Relaxed point defects in Mg2SiO4 (Imma)

Each is one defect in a periodic cell, named by the atoms that it adds and removes. Nearby atoms may have rearranged, and its site needn't be the most stable one. Unless it was free, the lattice is the bulk crystal's, which may come from another functional.

N in place of one O atom (Mg32NO63Si16, charge +1, atomic moments summing to 1.5 μB), loosely relaxed in r2SCAN:
112
Lattice="-5.7004 0 -8.248 -5.7004 0 8.248 0 11.4393 0" pbc="T T T"
Mg -5.699 8.573 -8.015
O -5.699 2.869 -6.474
O -5.699 5.789 -6.144
N -5.699 11.217 -6.138
O -5.699 8.498 -5.896
Si -5.699 7.012 -5.063
Si -5.699 9.869 -4.958
O -7.063 7.098 -4.167
O -4.335 7.098 -4.167
O -7.043 1.366 -4.124
O -4.355 1.366 -4.123
O -7.063 4.303 -4.066
O -4.336 4.303 -4.066
Mg -8.555 5.708 -4.114
Mg -2.844 5.708 -4.113
O -7.082 9.987 -4.142
O -4.317 9.987 -4.141
Mg -8.553 2.865 -3.896
Mg -2.846 2.865 -3.895
Si -5.699 1.351 -3.18
Si -5.699 4.336 -3.16
O -5.699 2.833 -2.349
O -8.555 8.578 -2.316
O -2.843 8.579 -2.316
O -5.699 0.098 -2.117
O -5.699 5.596 -2.105
Mg -9.976 7.172 -2.058
Mg -7.126 7.171 -2.053
Mg -4.272 7.171 -2.053
Mg -1.422 7.172 -2.058
O -8.551 0.109 -2.025
O -2.847 0.109 -2.025
O -8.55 5.616 -2.021
O -2.849 5.616 -2.021
Mg -7.137 9.972 -2.023
Mg -4.261 9.972 -2.022
O -8.538 2.865 -1.805
O -2.86 2.865 -1.805
O -5.699 8.583 -1.784
Si -8.541 1.379 -0.98
Si -2.857 1.379 -0.98
Si -8.544 4.357 -0.97
Si -2.854 4.357 -0.969
Mg -5.699 2.867 -0.241
O -9.915 1.425 -0.084
O -7.189 1.403 -0.059
O -4.209 1.404 -0.059
O -1.483 1.425 -0.084
O -9.908 4.322 -0.065
O -7.183 4.32 -0.063
O -4.215 4.32 -0.063
O -1.49 4.323 -0.065
Mg -5.699 0.009 0.001
Mg -5.699 5.723 -0.003
O -9.918 7.131 0.064
O -7.189 7.131 0.065
O -4.21 7.131 0.065
O -1.48 7.131 0.065
O -7.203 10.048 0.078
O -4.195 10.048 0.078
O -9.958 10.072 0.104
O -1.441 10.072 0.104
Mg -5.699 8.577 0.245
Si -8.553 7.094 0.967
Si -2.846 7.094 0.967
Si -8.564 10.074 0.979
Si -2.834 10.074 0.979
O -5.699 2.872 1.789
O -8.567 8.59 1.801
O -2.832 8.59 1.801
Mg -9.922 1.56 2.001
Mg -1.477 1.56 2.001
O -8.552 5.841 2.026
O -2.846 5.841 2.025
O -8.614 11.346 2.029
O -2.785 11.346 2.029
Mg -7.114 1.481 2.06
Mg -4.284 1.481 2.06
Mg -9.966 4.284 2.057
Mg -7.116 4.283 2.058
Mg -4.282 4.283 2.058
Mg -1.432 4.285 2.057
O -5.699 5.835 2.1
O -5.699 11.334 2.099
O -8.532 2.891 2.324
O -2.867 2.891 2.323
O -5.699 8.578 2.328
Si -5.699 7.088 3.159
Si -5.699 10.068 3.151
Mg -8.521 8.55 3.898
Mg -2.877 8.55 3.898
O -7.068 10.035 4.05
O -4.331 10.035 4.05
O -7.06 7.118 4.068
O -4.339 7.118 4.068
Mg -8.547 11.437 4.123
Mg -2.852 11.437 4.123
O -7.069 1.408 4.165
O -4.329 1.408 4.165
O -7.062 4.318 4.181
O -4.337 4.318 4.181
Si -5.699 1.381 5.058
Si -5.699 4.356 5.084
O -5.699 2.857 5.903
O -5.699 0.103 6.094
O -5.699 5.611 6.145
Mg -7.12 9.971 6.16
Mg -4.278 9.971 6.16
O -5.699 8.587 6.455
Mg -5.699 2.898 7.985
Mg -5.699 0.067 8.097
Mg -5.699 5.722 8.243

N in place of one O atom (Mg32NO63Si16, atomic moments summing to 0.7 μB), loosely relaxed in r2SCAN:
112
Lattice="-5.7004 0 -8.248 -5.7004 0 8.248 0 11.4393 0" pbc="T T T"
Mg -5.707 8.58 -8.013
O -5.7 2.865 -6.45
Mg -4.281 1.462 -6.183
Mg -4.278 4.263 -6.184
O -5.702 5.832 -6.146
O -5.701 11.33 -6.143
O -5.704 8.583 -5.918
Si -5.703 7.091 -5.091
Si -5.702 10.072 -5.086
O -7.068 7.124 -4.189
O -4.339 7.125 -4.185
O -7.062 10.032 -4.177
O -4.339 10.037 -4.182
O -7.062 1.401 -4.061
O -4.333 1.404 -4.057
O -7.069 4.321 -4.073
O -4.337 4.321 -4.067
Mg -2.851 5.721 -4.126
Mg -8.545 11.435 -4.12
Mg -8.548 2.857 -3.894
Mg -2.848 2.864 -3.894
Si -5.699 1.373 -3.154
Si -5.705 4.355 -3.167
O -5.711 2.869 -2.341
O -8.552 8.576 -2.332
O -2.855 8.582 -2.328
O -5.704 0.113 -2.093
O -5.704 5.614 -2.109
Mg -7.128 7.178 -2.065
Mg -4.279 7.184 -2.064
Mg -1.427 7.18 -2.065
Mg -7.128 9.977 -2.063
Mg -4.279 9.989 -2.057
O -8.556 0.105 -2.02
O -2.826 0.105 -2.035
O -8.553 5.61 -2.025
O -2.851 5.624 -2.023
O -8.556 2.859 -1.797
O -2.792 2.884 -1.821
O -5.703 8.582 -1.791
Si -8.569 1.367 -0.969
Si -2.778 1.384 -1.004
Si -8.557 4.351 -0.97
Si -2.838 4.358 -0.976
Mg -5.752 2.851 -0.256
O -9.925 1.404 -0.061
N -4.204 1.401 -0.066
O -1.427 1.418 -0.082
O -9.916 4.32 -0.06
O -7.194 4.32 -0.064
O -4.209 4.291 -0.078
O -1.483 4.326 -0.057
O -7.222 1.4 -0.048
Mg -5.699 5.712 -0.007
Mg -0.001 5.724 -0.001
Mg -11.393 11.437 -0.004
Mg -5.764 11.435 0.032
O -9.916 7.123 0.057
O -7.188 7.12 0.059
O -4.218 7.12 0.056
O -1.488 7.126 0.058
O -9.921 10.032 0.059
O -7.202 10.024 0.06
O -1.492 10.043 0.057
O -4.224 10.065 0.064
Mg -5.704 8.577 0.236
Si -8.553 7.087 0.963
Si -2.854 7.089 0.961
Si -8.563 10.065 0.969
Si -2.853 10.079 0.967
O -5.705 2.857 1.79
O -8.558 8.575 1.795
O -2.858 8.58 1.786
O -8.552 5.827 2.018
O -2.855 5.826 2.013
O -8.558 11.327 2.021
O -2.838 11.316 2.043
Mg -4.289 1.428 2.087
Mg -7.134 1.464 2.066
Mg -1.427 1.456 2.053
Mg -4.277 4.246 2.053
Mg -7.129 4.263 2.059
Mg -1.427 4.26 2.058
O -5.701 5.824 2.098
O -5.721 11.321 2.119
O -2.853 2.849 2.318
O -8.554 2.862 2.33
O -5.705 8.574 2.329
Si -5.704 7.082 3.155
Si -5.708 10.059 3.166
Mg -8.557 8.579 3.89
Mg -2.852 8.579 3.884
Mg -2.854 5.719 4.117
O -7.067 7.121 4.062
O -4.339 7.12 4.06
O -7.071 10.025 4.069
O -4.34 10.03 4.065
Mg -8.55 11.437 4.119
O -7.061 1.403 4.181
O -4.331 1.398 4.185
O -7.062 4.318 4.178
O -4.334 4.314 4.177
Si -5.697 1.366 5.087
Si -5.698 4.349 5.083
O -5.689 2.859 5.91
O -5.695 0.101 6.135
O -5.7 5.608 6.14
Mg -4.276 7.176 6.182
Mg -7.123 9.974 6.183
Mg -4.277 9.974 6.182
O -5.701 8.576 6.454
Mg -5.688 2.868 8.011

N in place of one O atom (Mg64NO127Si32, charge -1), loosely relaxed in r2SCAN:
224
Lattice="11.4009 0 -8.248 -11.4009 0 -8.248 0 11.4393 -8.248" pbc="T T T"
O 0 11.335 -22.64
O 0 8.584 -22.413
Si 0 7.093 -21.585
Si 0 10.074 -21.586
O -1.365 10.039 -20.684
O 1.366 10.039 -20.684
O -2.852 8.579 -18.835
O 2.852 8.579 -18.835
O 0 5.617 -18.597
Mg -4.274 7.181 -18.559
Mg -1.422 7.187 -18.551
Mg 1.423 7.187 -18.551
Mg 4.274 7.181 -18.559
Mg -4.275 9.979 -18.557
Mg -1.425 9.986 -18.555
Mg 1.425 9.986 -18.555
Mg 4.275 9.98 -18.557
O -5.701 8.577 -18.292
O 0 8.582 -18.291
O 5.701 8.577 -18.292
Si -2.849 4.352 -17.459
Si 2.849 4.352 -17.459
Mg 0 2.863 -16.731
O -4.215 4.319 -16.556
O -1.485 4.32 -16.554
O 1.486 4.32 -16.554
O 4.215 4.319 -16.556
Mg -5.7 5.721 -16.495
Mg 0 5.731 -16.488
Mg 5.7 5.721 -16.495
O -1.525 10.024 -16.482
O 1.525 10.024 -16.482
O -4.215 7.122 -16.436
O -1.486 7.124 -16.434
O 1.487 7.124 -16.435
O 4.216 7.122 -16.436
O -9.918 10.035 -16.436
O -7.189 10.035 -16.436
O -4.23 10.033 -16.441
O 4.23 10.033 -16.441
O 7.189 10.035 -16.436
O 9.918 10.035 -16.436
Mg 0 11.436 -16.446
Mg -5.701 8.581 -16.262
Mg 5.701 8.581 -16.262
Mg 0 8.611 -16.235
Si -2.85 7.094 -15.53
Si 2.85 7.094 -15.53
Si -8.553 10.07 -15.534
Si -2.857 10.075 -15.539
Si 2.857 10.075 -15.539
Si 8.554 10.07 -15.534
O 0 2.86 -14.701
O -8.551 8.579 -14.705
O -2.858 8.582 -14.705
O 2.858 8.582 -14.705
O 8.551 8.579 -14.705
O -8.549 5.827 -14.476
O -2.853 5.829 -14.477
O 2.853 5.829 -14.477
O 8.549 5.827 -14.475
O -8.553 11.332 -14.479
O -2.905 11.328 -14.484
O 2.906 11.328 -14.484
O 8.553 11.332 -14.479
Mg -4.276 1.461 -14.435
Mg -1.425 1.461 -14.435
Mg 1.425 1.461 -14.435
Mg 4.277 1.461 -14.435
Mg -4.277 4.261 -14.436
Mg -1.423 4.264 -14.433
Mg 1.423 4.264 -14.433
Mg 4.277 4.261 -14.436
O -5.7 5.829 -14.392
O 0 5.817 -14.383
O 5.7 5.829 -14.392
O -5.714 11.332 -14.392
O 5.714 11.332 -14.392
N 0 11.374 -14.42
O -2.85 2.862 -14.168
O 2.851 2.862 -14.168
O -5.704 8.58 -14.167
O 0 8.55 -14.157
O 5.704 8.58 -14.167
Si 0 10.122 -13.366
Si -5.699 7.09 -13.338
Si 0 7.09 -13.331
Si 5.7 7.09 -13.338
Si -5.699 10.071 -13.337
Si 5.699 10.071 -13.337
Mg -8.55 8.582 -12.61
Mg -2.829 8.582 -12.606
Mg 2.829 8.582 -12.606
Mg 8.551 8.581 -12.61
Mg -2.852 0.002 -12.374
Mg 2.852 0.002 -12.374
Mg -8.553 5.721 -12.371
Mg -2.852 5.72 -12.372
Mg 2.852 5.72 -12.372
Mg 8.554 5.721 -12.371
O -10.036 7.128 -12.432
O -7.065 7.123 -12.434
O -4.336 7.124 -12.434
O -1.366 7.102 -12.421
O 1.366 7.102 -12.421
O 4.336 7.124 -12.434
O 7.065 7.123 -12.434
O 10.037 7.128 -12.432
O -7.066 10.036 -12.435
O -4.338 10.034 -12.431
O -1.367 10.007 -12.401
O 1.367 10.007 -12.401
O 4.338 10.033 -12.431
O 7.066 10.036 -12.435
Mg -2.822 11.43 -12.389
Mg 2.823 11.43 -12.39
O -7.068 1.4 -12.315
O -4.34 1.406 -12.315
O -1.364 1.405 -12.314
O 1.364 1.405 -12.314
O 4.34 1.406 -12.315
O 7.069 1.4 -12.315
O -10.036 4.326 -12.307
O -7.067 4.318 -12.314
O -4.34 4.316 -12.316
O -1.366 4.314 -12.311
O 1.366 4.314 -12.311
O 4.34 4.316 -12.316
O 7.068 4.318 -12.314
O 10.036 4.326 -12.307
Mg -8.554 2.857 -12.137
Mg -2.851 2.861 -12.141
Mg 2.851 2.861 -12.141
Mg 8.554 2.857 -12.137
Si -5.706 1.367 -11.412
Si 0 1.368 -11.406
Si 5.707 1.367 -11.412
Si 0 4.348 -11.407
Si -5.703 4.351 -11.41
Si 5.703 4.351 -11.41
O -5.705 2.86 -10.584
O 0 2.859 -10.582
O 5.705 2.86 -10.584
O -2.856 8.572 -10.569
O 2.856 8.571 -10.569
O -5.702 0.108 -10.356
O 0 0.106 -10.357
O 5.702 0.108 -10.356
O -5.703 5.61 -10.354
O 0 5.608 -10.351
O 5.704 5.61 -10.354
O -8.547 0.104 -10.262
O -2.864 0.115 -10.283
O 2.864 0.115 -10.283
O 8.547 0.104 -10.262
O -8.55 5.613 -10.266
O -2.858 5.615 -10.272
O 2.858 5.614 -10.272
O 8.55 5.613 -10.266
Mg -4.276 7.18 -10.312
Mg -1.427 7.178 -10.311
Mg 1.427 7.178 -10.311
Mg 4.277 7.18 -10.312
Mg -4.272 9.98 -10.315
Mg -1.42 9.973 -10.325
Mg 1.42 9.972 -10.325
Mg 4.273 9.98 -10.315
O -2.87 2.869 -10.058
O 2.871 2.869 -10.058
O -8.546 2.863 -10.037
O 8.547 2.863 -10.037
O 0 8.569 -10.029
Si -8.551 1.368 -9.214
Si -2.858 1.376 -9.226
Si 2.858 1.376 -9.226
Si 8.551 1.368 -9.214
Si -2.856 4.352 -9.221
Si 2.857 4.351 -9.221
Mg -5.703 2.86 -8.487
Mg 0 2.855 -8.482
Mg 5.703 2.86 -8.487
O -9.914 1.406 -8.307
O -7.187 1.404 -8.307
O -4.225 1.407 -8.323
O -1.495 1.425 -8.34
O 1.495 1.425 -8.34
O 4.226 1.407 -8.323
O 7.187 1.404 -8.307
O 9.914 1.406 -8.307
O -4.219 4.318 -8.311
O -1.494 4.323 -8.318
O 1.494 4.323 -8.319
O 4.219 4.318 -8.311
Mg -5.703 -0.001 -8.25
Mg 5.703 -0.001 -8.25
Mg 0 5.713 -8.247
O -4.215 7.122 -8.186
O -1.486 7.12 -8.186
O 1.487 7.12 -8.187
O 4.215 7.122 -8.186
Mg 0 8.577 -8.01
Si -2.85 7.087 -7.283
Si 2.85 7.087 -7.283
O -5.7 2.86 -6.457
O 0 2.905 -6.467
O 5.7 2.86 -6.457
Mg -1.391 1.435 -6.185
Mg 1.391 1.435 -6.184
Mg -4.267 1.458 -6.191
Mg 4.267 1.458 -6.192
Mg -4.273 4.255 -6.189
Mg -1.425 4.257 -6.188
Mg 1.425 4.257 -6.188
Mg 4.273 4.255 -6.189
O 0 5.838 -6.145
O -2.847 2.858 -5.918
O 2.847 2.858 -5.918
O -1.384 1.429 -4.018
O 1.385 1.429 -4.018
Si 0 1.373 -3.153
Si 0 4.353 -3.154
O 0 2.872 -2.316
O 0 0.11 -2.095
Mg 0 0.001 -0.007
